Relaxed surfaces of AuBiTe (P213)

Miller indices refer to the conventional cell with roughly a = 6.9 Å. A slab's termination, or an adsorbate's site, needn't be the most stable one. Unless it was free, the lattice is the bulk crystal's, which may come from another functional.

A (100) slab (8 Au, 8 Bi and 8 Te atoms), relaxed in r2SCAN:
24
Lattice="6.9659 0 0 0 6.9659 0 0 0 26.6786" pbc="T T F"
Bi 0.93 5.886 7.11
Te 2.622 2.523 7.21
Au 0.097 3.397 8.091
Au 3.413 6.892 8.092
Te 6.122 0.775 8.625
Bi 4.396 4.285 8.781
Bi 2.559 1.031 10.701
Te 0.825 4.412 10.897
Au 6.927 0.113 11.512
Au 3.471 3.599 11.555
Te 4.314 6.22 12.318
Bi 6.041 2.66 12.511
Bi 0.925 6.143 14.167
Te 2.652 2.737 14.36
Au 3.495 0.116 15.124
Au 0.039 3.595 15.166
Te 6.14 0.929 15.781
Bi 4.407 4.514 15.978
Bi 2.57 0.802 17.897
Te 0.844 4.258 18.053
Au 3.553 3.409 18.586
Au 6.869 6.88 18.588
Te 4.344 6.006 19.469
Bi 6.036 2.403 19.568

A (100) slab (8 Au, 8 Bi and 8 Te atoms), relaxed in r2SCAN:
24
Lattice="6.9659 0 0 0 6.9659 0 0 0 28.3778" pbc="T T F"
Bi 4.175 5.773 7.695
Te 6.26 0.843 8.075
Au 5.164 3.325 8.537
Bi 2.848 0.78 9.807
Te 1.045 4.322 9.8
Au 0.225 6.95 10.669
Au 3.552 3.515 10.824
Bi 6.304 2.623 11.511
Te 4.546 6.157 11.628
Bi 1.1 6.069 13.285
Te 2.868 2.637 13.398
Au 3.704 0.02 14.211
Au 0.221 3.463 14.166
Te 6.351 0.846 14.98
Bi 4.583 4.38 15.093
Te 1.063 4.292 16.75
Bi 2.821 0.86 16.866
Au 0.069 6.934 17.554
Au 3.708 3.499 17.709
Bi 6.33 2.703 18.571
Te 4.528 6.127 18.577
Au 1.681 0.158 19.841
Te 2.777 2.64 20.303
Bi 0.692 4.676 20.683

A (201) slab (16 Au, 16 Bi and 16 Te atoms), relaxed in r2SCAN with the first 17 atoms held:
48
Lattice="6.9659 0 0 0 15.5763 0 0 0 26.8656" pbc="T T F"
Au 3.476 0.003 11.481
Au 0.007 7.779 11.475
Bi 0.885 10.508 11.842
Bi 6.081 14.389 11.868
Bi 2.598 4.302 12.634
Bi 4.368 8.184 12.659
Au 6.959 3.112 13.02
Au 3.49 10.913 13.026
Te 4.323 1.989 13.405
Te 2.643 13.643 13.461
Te 0.84 7.357 14.212
Te 6.126 11.279 14.156
Au 3.476 6.234 14.597
Au 0.007 14.009 14.59
Bi 0.885 1.162 14.958
Bi 6.081 5.043 14.983
Bi 2.598 10.533 15.749
Te 2.501 0.817 7.238
Te 6.022 14.345 8.089
Te 0.953 10.472 8.235
Au 0.065 1.352 8.438
Bi 0.844 4.047 8.53
Bi 5.958 8.36 8.93
Au 3.342 9.463 9.118
Bi 3.148 14.003 9.175
Bi 4.347 1.858 9.278
Au 3.355 4.431 9.831
Au 0.248 12.613 9.959
Te 2.611 7.146 10.406
Te 4.465 11.49 10.46
Te 6.049 4.888 10.744
Te 0.853 1.107 11.315
Bi 4.418 14.468 15.735
Au 3.546 1.615 16.06
Au 6.913 9.216 16.099
Te 4.236 8.174 16.399
Te 2.782 4.293 16.804
Te 6.228 2.172 17.272
Te 1.097 13.028 17.545
Au 3.879 12.292 17.599
Au 0.055 4.879 17.691
Bi 6.186 10.871 18.26
Au 0.118 15.386 18.378
Au 2.862 7.072 18.526
Bi 2.664 0.995 18.648
Bi 0.213 7.558 18.574
Bi 4.561 4.992 19.11
Te 4.626 14.451 19.258

A (210) slab (16 Au, 16 Bi and 16 Te atoms), relaxed in r2SCAN with the first 22 atoms held:
48
Lattice="6.9659 0 0 0 15.5763 0 0 0 26.9148" pbc="T T F"
Bi 4.368 1.162 11.529
Te 4.323 5.104 11.524
Te 6.126 8.97 11.469
Bi 6.081 12.831 11.504
Au 6.959 6.234 11.89
Au 3.476 14.016 11.909
Bi 0.885 3.511 12.27
Bi 2.598 7.418 12.295
Te 2.643 11.279 12.331
Te 0.84 15.145 12.275
Au 3.49 3.125 13.461
Au 0.007 10.894 13.454
Te 6.126 2.74 14.584
Bi 6.081 6.601 14.619
Bi 4.368 10.508 14.645
Te 4.323 14.45 14.639
Au 6.959 0.003 15.006
Au 3.476 7.785 15.024
Bi 2.598 1.187 15.411
Te 2.643 5.048 15.446
Te 0.84 8.915 15.391
Bi 0.885 12.857 15.385
Te 6.774 14.391 7.594
Bi 6.01 3.094 8.221
Te 4.496 11.042 8.415
Au 4.647 15.555 8.503
Au 3.419 4.164 8.733
Te 0.795 5.379 8.916
Bi 4.697 6.591 8.894
Au 0.151 12.021 8.907
Te 2.594 1.623 9.138
Bi 0.975 9.385 9.127
Bi 2.692 13.327 9.108
Au 6.91 1.418 10.307
Au 3.55 9.17 10.253
Au 3.427 12.6 16.608
Au 0.067 4.849 16.662
Bi 6.175 0.692 17.807
Bi 4.458 4.634 17.788
Te 6.077 12.396 17.776
Au 3.634 1.998 18.007
Bi 1.214 7.427 18.02
Te 4.278 8.64 17.999
Au 6.902 9.854 18.182
Au 1.164 14.04 18.411
Te 1.013 2.977 18.5
Bi 2.527 10.925 18.694
Te 3.291 15.204 19.32

A (110) slab (12 Au, 12 Bi and 12 Te atoms), relaxed in r2SCAN with the first 14 atoms held:
36
Lattice="6.9659 0 0 0 9.8513 0 0 0 29.1494" pbc="T T F"
Te 6.126 2.463 12.068
Te 2.643 4.926 12.156
Au 6.959 0 13.333
Bi 2.598 1.251 13.343
Au 0.007 4.916 13.343
Te 4.323 8.664 13.343
Bi 4.368 4.926 14.595
Bi 0.885 7.388 14.555
Bi 6.081 1.211 15.806
Au 3.476 2.463 15.816
Te 0.84 3.65 15.806
Au 3.49 7.398 15.806
Te 6.126 7.388 16.994
Te 2.643 0 17.081
Te 2.283 9.458 7.198
Au 6.86 9.706 8.419
Te 4.495 3.883 8.481
Bi 2.541 6.178 8.519
Au 0.12 4.796 8.909
Bi 4.245 9.774 9.346
Bi 0.996 2.233 9.609
Au 3.594 2.447 10.816
Bi 5.997 6.328 10.947
Au 3.385 7.446 10.939
Te 0.849 8.615 11.014
Te 4.332 3.699 18.135
Au 6.868 4.868 18.21
Bi 2.514 5.987 18.202
Au 0.111 0.016 18.333
Bi 4.479 0.23 19.541
Bi 0.762 2.54 19.803
Au 3.603 7.518 20.24
Bi 6.024 6.136 20.63
Au 3.377 2.608 20.731
Te 1.012 8.431 20.669
Te 5.766 2.857 21.952
